Relaxed structures from a DFT study of an interstitial O2 molecule in amorphous Ga2O3

They can include metastable forms and reference structures, such as a clean host or a free molecule. Learned potentials proposed many of the starting structures, and made any amorphous part.

A periodic cell (Ga72O110, net moment 2 μB), relaxed in r2SCAN:
182
Lattice="12.8193 0 0 0 12.8193 0 0 0 12.8193" pbc="T T T"
O 3.841 7.935 0.132
Ga 8.315 9.36 0.125
O 12.073 9.675 0.085
O 10.654 2.295 0.281
Ga 11.532 3.9 0.347
O 2.781 12.622 0.295
O 8.107 3.822 0.539
O 1.754 9.81 0.595
O 5.757 0.088 0.69
Ga 1.643 1.182 0.743
Ga 6.524 1.765 0.651
O 8.171 11.118 0.745
Ga 1.869 4.669 0.894
Ga 4.78 6.465 0.936
O 10.509 12.234 0.867
O 0.507 7.333 0.983
Ga 3.163 10.974 1.072
Ga 11.508 6.834 1.345
O 0.113 0.34 1.424
O 6.577 5.569 1.382
O 8.645 8.166 1.405
O 2.041 2.845 1.484
Ga 11.204 1.104 1.587
O 11.023 5.103 1.702
Ga 0.233 9.142 1.775
O 3.565 5.456 1.856
Ga 7.388 7.103 2.042
O 5.667 7.829 2.051
O 4.833 10.723 2.052
Ga 9.112 11.989 2.173
Ga 7.32 4.031 2.29
O 6.577 2.336 2.376
O 12.055 2.814 2.456
O 1.049 5.033 2.611
O 11.501 8.193 2.555
Ga 5.581 12.395 2.564
O 12.424 10.561 2.835
O 9.857 0.797 2.941
O 4.336 1.004 2.873
O 2.38 11.351 2.874
O 1.582 8.432 3.046
Ga 0.522 12.17 3.01
Ga 1.062 3.014 3.07
Ga 5.387 9.321 3.092
O 7.358 12.233 3.087
O 8.866 3.996 3.321
Ga 10.81 3.956 3.338
O 1.612 0.998 3.449
Ga 1.444 6.628 3.508
O 9.487 10.74 3.518
Ga 5.091 2.559 3.588
Ga 4.074 5.149 3.623
O 5.785 4.389 3.663
Ga 10.931 9.537 3.729
O 7.839 6.662 3.781
Ga 3.17 0.015 4.045
O 3.425 3.461 4.144
O 6.974 9.452 4.067
Ga 2.344 9.739 4.065
O 4.092 9.071 4.36
O 12.398 0.037 4.538
O 3.002 6.338 4.543
Ga 7.873 11.053 4.482
O 4.855 12.034 4.521
Ga 8.694 5.259 4.649
Ga 9.713 1.25 4.749
O 10.565 5.401 4.666
Ga 8.091 8.156 4.843
O 10.917 2.701 4.874
O 0.937 3.086 4.94
O 9.91 8.258 4.87
O 0.452 6.82 5.132
O 1.651 10.881 5.229
Ga 0.81 1.198 5.31
O 5.714 2.052 5.287
O 11.622 10.001 5.455
Ga 5.833 0.262 5.675
O 2.509 0.587 5.791
O 8.4 2.095 5.76
Ga 2.556 3.54 5.781
Ga 11.66 6.298 5.844
Ga 11.726 11.788 5.872
O 7.408 12.181 5.882
O 10.052 12.589 5.91
O 7.59 4.949 6.041
Ga 4.24 8.691 6.171
Ga 6.584 3.365 6.254
O 8.581 9.967 6.303
Ga 1.919 6.794 6.364
O 2.425 8.592 6.417
Ga 11.623 3.169 6.493
O 7.292 7.643 6.454
Ga 10.371 9.17 6.567
O 12.353 4.811 6.784
O 5.488 9.852 6.841
O 2.373 5.036 6.89
O -0.001 1.815 6.957
O 5.22 4.531 6.984
Ga 6.322 6.096 7.025
Ga 1.527 10.535 6.988
O 4.75 7.245 7.243
O 10.872 7.4 7.172
Ga 8.81 11.754 7.243
O 4.946 0.207 7.338
O 3.225 2.64 7.264
O 0.126 11.88 7.256
Ga 7.206 9.272 7.427
Ga 3.143 0.763 7.52
Ga 8.856 2.12 7.534
O 10.379 3.097 7.901
O 10.429 10.558 7.94
O 3.08 11.237 7.869
Ga 5.235 11.324 7.933
O 7.288 2.97 7.958
O 0.94 6.84 8.1
O 8.977 0.455 8.328
Ga 3.665 4.202 8.265
O 7.203 11.096 8.338
Ga 0.579 5.035 8.364
O 0.616 9.799 8.479
Ga 0.197 1.239 8.693
Ga 12.026 11.058 8.834
O 6.71 5.862 8.866
Ga 10.867 6.821 8.942
O 1.989 0.789 9.044
Ga 4.259 7.397 9.034
O 11.713 0.084 9.248
O 7.548 8.763 9.191
O 6.483 0.824 9.251
O 1.74 4.031 9.335
Ga 6.679 4.033 9.318
O 11.728 5.219 9.331
Ga 0.916 8.199 9.347
O 2.885 8.581 9.276
O 3.646 5.74 9.434
Ga 3.114 10.365 9.515
O 4.919 3.411 9.585
Ga 10.905 3.574 9.75
O 4.966 10.637 9.651
Ga 10.06 0.55 9.823
O 9.299 6.661 9.84
O 12.484 2.604 9.88
O 11.818 8.082 9.884
Ga 7.298 7.153 10.107
Ga 6.867 10.29 10.095
O 6.84 1.452 10.214
O 9.697 2.248 10.351
O 5.386 7.825 10.395
O 2.034 11.238 10.721
O 7.658 3.958 10.836
O 12.115 10.841 10.779
Ga 2.36 0.225 10.893
O 4.198 0.641 10.919
Ga 1.14 3.2 10.955
Ga 4.5 2.477 11.134
O 6.757 11.845 11.13
O 9.613 12.164 11.09
Ga 3.56 5.202 11.18
O 1.182 8.472 11.202
O 2.997 3.466 11.572
O 10.356 4.36 11.618
Ga 9.482 5.986 11.556
Ga 11.253 8.548 11.571
O 1.272 1.434 11.718
O 7.714 6.463 11.833
O 6.848 9.275 11.822
O 9.73 9.607 11.768
Ga 0.805 10.225 11.772
Ga 5.024 8.891 11.901
Ga 5.108 12.149 11.949
Ga 9.06 2.809 12.057
O 5.104 5.597 12.099
Ga 10.826 11.158 12.183
Ga 8.152 12.348 12.189
Ga 6.785 4.746 12.313
O 2.269 5.888 12.31
O 4.253 10.552 12.255
O 5.629 2.966 12.463
O 0.395 4.074 12.492
O 10.775 6.997 12.458
O 8.108 1.267 12.678
Ga 1.969 7.69 12.687

A periodic cell (Ga72O110, net moment 2 μB), relaxed in HSE06:
182
Lattice="12.8193 0 0 0 12.8193 0 0 0 12.8193" pbc="T T T"
O 3.842 7.926 0.12
Ga 8.307 9.377 0.117
O 12.077 9.679 0.077
O 10.644 2.314 0.295
Ga 11.523 3.915 0.338
O 2.776 12.623 0.31
O 8.095 3.823 0.533
Ga 6.526 1.77 0.648
O 1.753 9.818 0.601
O 5.755 0.096 0.692
Ga 1.637 1.181 0.737
O 8.182 11.134 0.731
Ga 1.865 4.667 0.901
Ga 4.779 6.462 0.934
O 10.513 12.242 0.86
O 0.502 7.345 0.977
Ga 3.158 10.979 1.077
Ga 11.509 6.843 1.341
O 0.109 0.359 1.439
O 6.582 5.584 1.378
O 8.609 8.181 1.393
O 2.022 2.843 1.483
Ga 11.198 1.113 1.585
O 11.041 5.111 1.703
O 3.57 5.449 1.85
Ga 0.232 9.145 1.774
Ga 7.372 7.118 2.051
O 5.648 7.829 2.066
O 4.821 10.728 2.064
Ga 9.118 11.991 2.166
Ga 7.317 4.041 2.282
O 6.582 2.346 2.368
O 12.044 2.821 2.471
O 11.492 8.205 2.543
O 1.06 5.037 2.614
Ga 5.581 12.399 2.561
O 12.426 10.564 2.832
O 9.866 0.79 2.945
O 4.35 1.015 2.881
O 2.376 11.355 2.892
Ga 0.521 12.172 3.012
Ga 1.044 3.012 3.066
O 1.57 8.426 3.056
Ga 5.373 9.324 3.102
O 7.358 12.231 3.072
O 8.866 4.022 3.309
Ga 10.803 3.964 3.34
O 1.614 1 3.45
Ga 1.454 6.624 3.524
O 9.48 10.739 3.506
Ga 5.111 2.563 3.598
O 5.788 4.393 3.644
Ga 4.075 5.143 3.61
Ga 10.925 9.541 3.724
O 7.842 6.679 3.782
Ga 3.177 0.029 4.035
O 6.966 9.458 4.069
Ga 2.336 9.738 4.063
O 3.452 3.463 4.162
O 4.081 9.075 4.369
O 12.413 0.032 4.547
O 3.013 6.329 4.536
Ga 7.867 11.058 4.464
O 4.859 12.05 4.512
Ga 8.691 5.274 4.642
O 10.561 5.4 4.678
Ga 9.729 1.245 4.752
Ga 8.084 8.169 4.85
O 10.917 2.707 4.879
O 0.955 3.081 4.935
O 9.899 8.27 4.869
O 0.456 6.798 5.144
O 1.626 10.842 5.244
Ga 0.822 1.198 5.305
O 5.739 2.053 5.292
O 11.607 10.004 5.446
Ga 5.838 0.26 5.675
O 2.51 0.575 5.787
O 8.417 2.088 5.76
Ga 2.561 3.557 5.777
Ga 11.666 6.282 5.857
Ga 11.733 11.782 5.872
O 7.412 12.178 5.87
O 10.062 12.585 5.908
O 7.585 4.953 6.028
Ga 4.237 8.675 6.175
Ga 6.596 3.368 6.264
O 8.579 9.964 6.312
Ga 1.908 6.786 6.382
O 2.433 8.564 6.441
Ga 11.63 3.157 6.496
O 7.291 7.647 6.454
Ga 10.368 9.17 6.56
O 12.361 4.797 6.795
O 5.48 9.841 6.84
O 2.392 5.042 6.892
O 0.009 1.807 6.951
O 5.237 4.528 7.001
Ga 6.333 6.097 7.033
Ga 1.525 10.528 7.001
O 10.878 7.399 7.17
Ga 8.808 11.749 7.234
O 4.928 0.185 7.322
O 3.221 2.65 7.26
O 4.766 7.244 7.256
O 0.12 11.865 7.264
Ga 7.199 9.275 7.427
Ga 3.147 0.784 7.506
Ga 8.865 2.111 7.529
O 10.39 3.076 7.901
O 10.433 10.55 7.936
O 3.081 11.202 7.876
Ga 5.208 11.305 7.926
O 7.31 2.979 7.958
O 0.933 6.831 8.116
O 8.983 0.448 8.322
Ga 3.68 4.206 8.262
O 7.186 11.094 8.33
Ga 0.564 5.035 8.385
O 0.618 9.795 8.492
Ga 0.199 1.231 8.686
Ga 12.022 11.053 8.836
O 6.727 5.858 8.867
Ga 10.866 6.83 8.943
O 1.994 0.778 9.028
Ga 4.259 7.39 9.04
O 11.716 0.082 9.246
O 6.442 0.823 9.228
O 7.533 8.768 9.19
O 1.734 4.048 9.349
Ga 6.683 4.032 9.316
O 11.707 5.216 9.323
O 2.884 8.566 9.294
O 3.664 5.729 9.444
Ga 0.915 8.196 9.355
Ga 3.107 10.35 9.523
O 4.928 3.399 9.581
O 4.957 10.63 9.65
Ga 10.91 3.563 9.745
Ga 10.063 0.547 9.816
O 9.303 6.681 9.842
O 12.496 2.604 9.866
O 11.824 8.07 9.901
Ga 7.296 7.157 10.102
Ga 6.85 10.295 10.085
O 6.867 1.419 10.16
O 9.719 2.243 10.361
O 5.386 7.824 10.396
O 2.042 11.237 10.73
O 7.654 3.947 10.835
O 12.12 10.849 10.782
Ga 2.363 0.224 10.879
O 4.194 0.645 10.937
Ga 1.14 3.201 10.958
Ga 4.497 2.481 11.134
O 6.751 11.846 11.13
O 9.616 12.171 11.088
Ga 3.555 5.2 11.188
O 1.19 8.476 11.207
Ga 9.481 5.993 11.549
O 2.998 3.465 11.566
O 10.351 4.367 11.616
Ga 11.248 8.551 11.579
O 1.282 1.43 11.711
O 7.712 6.453 11.815
O 6.841 9.285 11.815
O 9.735 9.615 11.777
Ga 0.805 10.222 11.775
Ga 5.022 8.894 11.897
Ga 5.109 12.15 11.958
Ga 9.054 2.815 12.053
O 5.101 5.587 12.104
Ga 10.826 11.163 12.18
Ga 8.152 12.357 12.174
Ga 6.784 4.746 12.305
O 2.266 5.883 12.319
O 4.26 10.554 12.267
O 5.631 2.958 12.453
O 0.39 4.067 12.493
O 10.761 7.005 12.463
O 8.1 1.272 12.662
Ga 1.968 7.686 12.687

A periodic cell (Ga72O110, charge -1, net moment 1 μB), relaxed in r2SCAN:
182
Lattice="12.8193 0 0 0 12.8193 0 0 0 12.8193" pbc="T T T"
O 3.809 7.913 0.139
O 12.066 9.631 0.076
Ga 8.3 9.364 0.15
O 10.645 2.283 0.278
Ga 11.542 3.878 0.325
O 2.737 12.603 0.316
O 8.144 3.866 0.543
Ga 6.476 1.763 0.614
O 1.733 9.825 0.595
O 5.736 0.075 0.653
Ga 1.62 1.17 0.744
O 8.161 11.129 0.749
Ga 1.879 4.633 0.888
Ga 4.76 6.44 0.918
O 10.508 12.213 0.874
O 0.532 7.295 0.961
Ga 3.151 10.967 1.071
Ga 11.524 6.812 1.321
O 0.094 0.326 1.438
O 6.56 5.568 1.382
O 8.617 8.182 1.443
O 2.042 2.825 1.486
Ga 11.195 1.094 1.584
O 11.038 5.084 1.687
Ga 0.26 9.124 1.758
O 3.566 5.433 1.862
O 4.828 10.709 2.042
Ga 7.358 7.103 2.052
O 5.631 7.817 2.068
Ga 9.104 11.98 2.178
O 6.577 2.328 2.346
Ga 7.329 4.019 2.272
O 12.054 2.8 2.459
O 11.528 8.16 2.545
Ga 5.577 12.386 2.535
O 1.052 5.015 2.604
O 4.334 1.004 2.843
O 12.416 10.536 2.821
O 9.848 0.789 2.936
O 2.377 11.336 2.896
O 1.599 8.42 3.042
Ga 0.521 12.145 3.007
Ga 1.062 2.998 3.072
Ga 5.367 9.317 3.106
O 7.349 12.227 3.098
Ga 10.809 3.949 3.329
O 8.865 3.988 3.32
O 1.606 0.993 3.438
Ga 1.447 6.612 3.494
O 9.476 10.716 3.509
Ga 5.096 2.553 3.56
Ga 4.081 5.14 3.631
O 5.793 4.379 3.654
Ga 10.928 9.51 3.707
O 7.823 6.654 3.786
Ga 3.167 0.023 4.023
O 3.433 3.448 4.142
O 6.96 9.445 4.076
Ga 2.333 9.714 4.108
O 4.104 9.114 4.413
O 12.386 0.033 4.519
O 3.006 6.338 4.533
Ga 7.868 11.042 4.492
O 4.851 12.039 4.486
Ga 8.684 5.249 4.649
Ga 9.709 1.242 4.745
O 10.56 5.394 4.658
O 10.913 2.694 4.869
O 0.948 3.071 4.941
Ga 8.078 8.148 4.85
O 9.902 8.238 4.853
O 0.459 6.812 5.121
O 1.563 10.859 5.224
Ga 0.792 1.192 5.307
O 5.723 2.05 5.255
O 11.608 9.979 5.438
Ga 5.83 0.259 5.642
O 2.493 0.579 5.777
O 8.4 2.065 5.754
Ga 2.576 3.49 5.79
Ga 11.667 6.287 5.833
Ga 11.717 11.768 5.837
O 7.381 12.143 5.913
O 10.032 12.541 5.858
O 7.579 4.949 6.04
Ga 6.532 3.389 6.241
Ga 4.257 8.785 6.245
Ga 1.948 6.794 6.337
O 8.572 9.937 6.299
O 2.431 8.604 6.391
Ga 11.586 3.166 6.503
O 7.276 7.638 6.462
Ga 10.364 9.15 6.553
O 12.343 4.801 6.775
O 12.78 1.805 6.949
O 5.166 4.561 6.918
O 2.359 5.019 6.866
Ga 6.301 6.091 7.049
O 5.498 9.936 6.954
Ga 1.476 10.57 6.993
O 10.868 7.388 7.162
Ga 8.852 11.736 7.245
O 4.939 0.212 7.287
O 3.234 2.603 7.28
O 4.757 7.293 7.269
O 0.071 11.899 7.251
Ga 7.203 9.255 7.445
Ga 3.11 0.673 7.531
Ga 8.81 2.105 7.541
O 7.252 2.975 7.923
O 10.336 3.111 7.9
O 10.412 10.543 7.931
O 2.973 11.346 7.858
O 0.95 6.843 8.073
Ga 5.495 11.493 8.054
O 9.052 0.447 8.295
Ga 3.622 4.227 8.253
Ga 0.582 5.038 8.348
O 0.543 9.777 8.43
O 7.326 11.081 8.405
Ga 0.173 1.237 8.689
Ga 11.998 11.055 8.838
O 6.704 5.809 8.874
Ga 10.865 6.81 8.937
O 1.951 0.807 9.061
Ga 4.218 7.422 9.051
O 2.88 8.664 9.214
O 7.546 8.73 9.207
O 11.721 0.07 9.298
O 6.388 0.758 9.3
O 1.736 4.013 9.304
O 11.735 5.216 9.315
Ga 0.925 8.209 9.315
Ga 6.704 3.934 9.367
O 3.532 5.799 9.427
Ga 3.152 10.444 9.464
O 4.87 3.619 9.63
Ga 10.903 3.574 9.745
O 4.996 10.696 9.659
Ga 10.053 0.551 9.831
O 9.297 6.639 9.832
O 12.481 2.61 9.868
O 11.817 8.066 9.881
Ga 7.281 7.104 10.098
Ga 6.904 10.238 10.152
O 6.437 1.676 10.251
O 9.689 2.248 10.347
O 5.369 7.85 10.389
O 2.008 11.211 10.7
O 12.099 10.789 10.777
Ga 2.294 0.205 10.911
O 4.11 0.551 10.921
Ga 1.179 3.16 10.94
O 7.729 4.022 10.857
Ga 4.662 2.349 11.02
Ga 3.632 5.055 11.116
O 6.791 11.814 11.138
O 9.624 12.17 11.108
O 1.206 8.428 11.178
O 3.049 3.321 11.494
Ga 9.462 5.958 11.549
O 10.381 4.355 11.606
Ga 11.223 8.537 11.556
O 1.188 1.396 11.735
O 7.711 6.49 11.842
O 9.704 9.603 11.774
Ga 0.813 10.18 11.763
Ga 4.994 8.874 11.913
O 6.823 9.257 11.864
Ga 5.114 12.119 11.883
Ga 9.039 2.818 12.042
O 5.115 5.613 12.068
Ga 10.826 11.142 12.188
Ga 8.156 12.372 12.193
Ga 6.779 4.749 12.324
O 2.331 5.785 12.278
O 4.24 10.538 12.252
O 5.609 3.021 12.476
O 0.41 4.046 12.48
O 10.752 6.988 12.454
Ga 1.971 7.573 12.624
O 8.094 1.285 12.688

A periodic cell (Ga72O110, charge -1, net moment 1 μB), relaxed in HSE06:
182
Lattice="12.8193 0 0 0 12.8193 0 0 0 12.8193" pbc="T T T"
O 3.809 7.905 0.128
Ga 8.294 9.379 0.138
O 12.071 9.635 0.066
O 10.638 2.301 0.29
Ga 11.534 3.892 0.317
O 2.742 12.607 0.338
O 8.13 3.863 0.537
Ga 6.484 1.77 0.615
O 1.73 9.837 0.602
O 5.739 0.084 0.657
Ga 1.619 1.168 0.741
O 8.175 11.143 0.732
Ga 1.876 4.631 0.896
Ga 4.759 6.437 0.917
O 10.516 12.219 0.865
O 0.526 7.307 0.954
Ga 3.146 10.972 1.078
Ga 11.524 6.821 1.317
O 6.565 5.582 1.378
O 8.586 8.194 1.426
O 0.094 0.345 1.452
O 2.025 2.824 1.487
Ga 11.191 1.101 1.58
O 11.055 5.092 1.687
Ga 0.257 9.128 1.757
O 3.57 5.429 1.858
Ga 7.345 7.116 2.058
O 5.618 7.819 2.076
O 4.816 10.716 2.055
Ga 9.113 11.981 2.167
O 6.582 2.337 2.342
Ga 7.324 4.029 2.267
O 12.044 2.808 2.473
O 11.518 8.173 2.531
Ga 5.578 12.392 2.533
O 1.062 5.02 2.608
O 12.419 10.539 2.818
O 9.86 0.779 2.938
O 4.347 1.014 2.852
O 2.373 11.339 2.915
Ga 0.521 12.148 3.009
Ga 1.044 2.994 3.069
O 1.585 8.414 3.052
Ga 5.356 9.319 3.111
O 7.351 12.223 3.08
O 8.865 4.014 3.308
Ga 10.802 3.956 3.332
O 1.609 0.993 3.442
Ga 1.455 6.609 3.509
O 9.47 10.715 3.497
Ga 5.114 2.558 3.57
O 5.792 4.384 3.636
Ga 4.08 5.134 3.621
Ga 10.923 9.514 3.702
O 7.828 6.67 3.785
Ga 3.174 0.033 4.016
O 6.953 9.45 4.076
Ga 2.325 9.714 4.104
O 3.458 3.45 4.161
O 4.093 9.114 4.415
O 12.403 0.026 4.529
O 3.012 6.327 4.529
Ga 7.863 11.046 4.471
O 4.859 12.055 4.48
Ga 8.68 5.262 4.643
Ga 9.726 1.234 4.746
O 10.555 5.393 4.67
O 10.914 2.698 4.873
O 0.966 3.065 4.937
Ga 8.073 8.159 4.854
O 9.892 8.248 4.851
O 0.46 6.791 5.132
O 1.545 10.819 5.241
Ga 0.806 1.19 5.304
O 5.748 2.053 5.261
O 11.593 9.982 5.43
Ga 5.84 0.26 5.643
O 2.496 0.563 5.774
O 8.419 2.052 5.752
Ga 2.582 3.501 5.789
Ga 11.67 6.271 5.845
Ga 11.724 11.761 5.839
O 7.388 12.138 5.896
O 10.044 12.537 5.86
O 7.57 4.951 6.025
Ga 4.254 8.759 6.241
Ga 6.532 3.395 6.254
O 8.571 9.931 6.307
Ga 1.937 6.784 6.352
O 2.441 8.573 6.413
Ga 11.593 3.153 6.505
O 7.275 7.638 6.459
Ga 10.362 9.149 6.546
O 12.347 4.787 6.784
O 12.791 1.798 6.945
O 5.175 4.56 6.934
O 2.371 5.02 6.869
O 5.492 9.917 6.94
Ga 1.478 10.569 7.007
Ga 6.309 6.09 7.057
O 10.873 7.386 7.161
Ga 8.848 11.73 7.235
O 4.934 0.192 7.276
O 3.231 2.606 7.277
O 4.773 7.291 7.284
O 0.068 11.886 7.258
Ga 7.199 9.254 7.443
Ga 3.117 0.683 7.52
Ga 8.817 2.095 7.532
O 7.275 2.988 7.921
O 10.348 3.085 7.902
O 10.416 10.537 7.926
O 2.978 11.329 7.866
Ga 5.465 11.461 8.031
O 0.943 6.835 8.089
O 9.044 0.439 8.291
Ga 3.624 4.227 8.258
Ga 0.57 5.036 8.365
O 0.55 9.779 8.446
O 7.303 11.077 8.39
Ga 0.175 1.231 8.684
Ga 11.994 11.052 8.839
O 6.721 5.806 8.874
Ga 10.867 6.817 8.938
O 1.954 0.796 9.047
Ga 4.217 7.417 9.057
O 2.879 8.654 9.229
O 7.529 8.735 9.205
O 11.717 0.071 9.286
O 6.363 0.777 9.3
O 1.732 4.023 9.312
O 11.716 5.212 9.308
Ga 0.926 8.208 9.322
Ga 6.704 3.933 9.364
O 3.543 5.792 9.436
Ga 3.143 10.433 9.471
O 4.875 3.613 9.624
O 4.986 10.684 9.649
Ga 10.908 3.562 9.742
Ga 10.051 0.549 9.822
O 9.303 6.659 9.833
O 12.493 2.61 9.859
O 11.823 8.057 9.896
Ga 7.278 7.109 10.094
Ga 6.881 10.245 10.139
O 6.428 1.677 10.238
O 9.708 2.243 10.357
O 5.366 7.848 10.392
O 2.019 11.214 10.712
O 12.106 10.805 10.78
Ga 2.3 0.209 10.893
O 4.11 0.559 10.941
Ga 1.181 3.161 10.944
O 7.723 4.011 10.856
Ga 4.667 2.354 11.02
Ga 3.627 5.056 11.125
O 6.778 11.813 11.139
O 9.622 12.175 11.103
O 1.213 8.433 11.183
O 3.052 3.323 11.485
Ga 9.462 5.964 11.54
O 10.376 4.36 11.604
Ga 11.222 8.538 11.563
O 1.202 1.393 11.73
O 7.71 6.478 11.824
O 9.712 9.608 11.78
Ga 0.814 10.18 11.765
Ga 4.993 8.877 11.912
O 6.819 9.264 11.854
Ga 5.11 12.124 11.899
Ga 9.034 2.821 12.039
O 5.111 5.604 12.075
Ga 10.825 11.147 12.181
Ga 8.15 12.379 12.175
Ga 6.778 4.748 12.317
O 2.326 5.781 12.288
O 4.248 10.539 12.263
O 5.611 3.015 12.473
O 0.406 4.04 12.481
O 10.742 6.993 12.457
Ga 1.968 7.569 12.624
O 8.09 1.288 12.676

A periodic cell (Ga72O110, charge -2), relaxed in r2SCAN:
182
Lattice="12.8193 0 0 0 12.8193 0 0 0 12.8193" pbc="T T T"
O 3.804 7.965 0.119
O 12.121 9.609 0.131
Ga 8.285 9.258 0.193
O 10.659 2.353 0.28
O 2.837 12.665 0.292
Ga 11.498 4.009 0.355
O 6.242 7.89 0.447
O 8.121 3.781 0.504
Ga 6.518 1.711 0.639
O 1.741 9.961 0.639
O 5.768 0.019 0.691
Ga 1.655 1.195 0.701
O 8.261 11.078 0.729
Ga 1.862 4.681 0.86
Ga 4.77 6.496 0.901
O 10.539 12.262 0.855
Ga 3.193 11.013 1.07
O 6.605 5.501 1.342
O 0.844 7.317 1.26
O 8.836 7.748 1.314
O 0.125 0.379 1.424
O 2.033 2.846 1.424
O 6.642 8.927 1.449
Ga 10.566 7.001 1.481
Ga 11.214 1.152 1.565
O 10.845 5.161 1.724
O 3.553 5.388 1.736
Ga 0.254 9.108 1.798
Ga 7.248 7.061 2.108
O 4.715 10.682 2.165
Ga 9.125 12.009 2.155
O 6.549 2.337 2.345
Ga 7.33 4.006 2.261
O 12.031 2.868 2.43
O 11.443 8.213 2.523
O 1.021 4.986 2.559
Ga 5.533 12.361 2.585
O 4.336 1.055 2.85
O 5.298 7.238 2.771
O 12.375 10.601 2.803
O 9.872 0.8 2.941
O 2.34 11.486 2.943
Ga 1.069 3.081 3.031
Ga 0.502 12.201 3.003
O 7.333 12.216 3.043
Ga 5.327 9.125 3.066
Ga 1.367 6.731 3.236
O 1.5 8.624 3.208
O 8.839 3.932 3.342
Ga 10.78 3.977 3.32
O 1.593 1.123 3.454
Ga 4.209 5.419 3.507
O 9.455 10.731 3.49
Ga 5.063 2.654 3.555
O 5.85 4.433 3.658
Ga 10.963 9.602 3.729
O 7.951 6.662 3.771
Ga 3.161 0.132 4.026
O 3.482 3.642 4.075
O 6.947 9.407 4.076
Ga 2.364 9.891 4.127
O 2.892 6.409 4.412
O 4.081 9.214 4.441
Ga 7.817 11.032 4.431
O 12.424 0.074 4.549
O 4.836 12.12 4.539
Ga 8.651 5.199 4.659
O 10.517 5.394 4.667
Ga 9.736 1.253 4.754
Ga 8.126 8.159 4.836
O 10.926 2.713 4.865
O 0.958 3.175 4.924
O 9.947 8.294 4.861
O 0.391 6.842 5.001
Ga 0.822 1.299 5.278
O 5.692 2.095 5.264
O 1.582 10.936 5.326
O 11.626 10.056 5.468
Ga 5.85 0.314 5.679
Ga 2.592 3.698 5.677
O 2.505 0.634 5.786
O 8.412 2.078 5.759
Ga 11.643 6.337 5.778
O 7.419 12.204 5.827
Ga 11.796 11.83 5.905
O 10.098 12.609 5.931
O 7.592 4.93 6.086
Ga 1.884 6.846 6.172
Ga 4.229 8.739 6.212
Ga 6.519 3.391 6.268
O 8.591 9.991 6.283
O 7.312 7.645 6.43
Ga 11.587 3.208 6.494
O 2.422 8.607 6.483
Ga 10.383 9.202 6.568
O 12.324 4.85 6.754
O 2.365 5.14 6.836
O 5.499 9.911 6.829
O 12.774 1.833 6.924
O 5.195 4.588 6.972
Ga 6.33 6.125 7.033
O 10.886 7.429 7.139
Ga 1.548 10.546 7.065
O 3.217 2.744 7.179
Ga 8.81 11.779 7.2
O 4.804 7.318 7.293
O 0.133 11.927 7.347
O 4.975 0.285 7.379
Ga 7.198 9.294 7.381
Ga 3.178 0.9 7.482
Ga 8.818 2.111 7.542
O 10.331 3.121 7.899
O 3.127 11.187 7.912
Ga 5.203 11.369 7.931
O 7.201 2.877 7.956
O 10.435 10.552 7.965
O 0.902 6.891 8.069
Ga 3.624 4.254 8.246
O 8.948 0.451 8.336
Ga 0.592 5.085 8.306
O 7.215 11.16 8.283
O 0.624 9.81 8.534
Ga 0.172 1.175 8.629
O 6.742 5.833 8.851
Ga 10.932 6.83 8.894
Ga 12.013 11.038 8.894
O 1.999 0.818 8.982
Ga 4.302 7.421 9.085
O 7.566 8.793 9.111
O 11.695 0.066 9.304
Ga 6.653 3.997 9.302
O 1.746 4.067 9.28
O 11.747 5.21 9.308
O 3.683 5.755 9.43
Ga 0.94 8.191 9.377
O 2.905 8.57 9.377
O 4.895 3.382 9.533
Ga 3.179 10.352 9.583
O 5.017 10.657 9.646
Ga 10.918 3.55 9.74
O 9.337 6.679 9.744
Ga 10.016 0.489 9.843
O 12.506 2.591 9.805
O 11.838 8.079 9.892
Ga 7.342 7.183 10.034
Ga 6.952 10.426 10.02
O 9.72 2.197 10.36
O 5.47 7.825 10.424
O 2.048 11.245 10.725
Ga 2.354 0.24 10.826
O 4.191 0.626 10.844
O 7.609 3.829 10.815
O 12.118 10.829 10.843
Ga 1.122 3.207 10.913
O 6.747 12.109 10.972
Ga 4.497 2.451 11.085
O 9.577 12.048 11.069
Ga 3.57 5.176 11.166
O 1.138 8.455 11.27
Ga 9.539 5.989 11.443
O 2.985 3.432 11.502
O 10.35 4.343 11.55
Ga 11.354 8.482 11.622
O 7.019 9.538 11.643
O 1.257 1.418 11.673
O 7.768 6.389 11.706
Ga 0.83 10.239 11.824
O 9.795 9.488 11.91
Ga 5.126 12.164 11.891
Ga 9.058 2.765 12.045
Ga 5.197 8.892 11.959
O 5.115 5.556 12.071
O 2.224 5.854 12.208
Ga 10.799 11.096 12.231
Ga 8.111 12.294 12.169
Ga 6.813 4.738 12.284
O 4.338 10.547 12.263
O 5.621 2.882 12.421
O 10.861 6.896 12.435
O 0.358 4.062 12.458
O 8.126 1.214 12.695
Ga 2.008 7.64 12.709
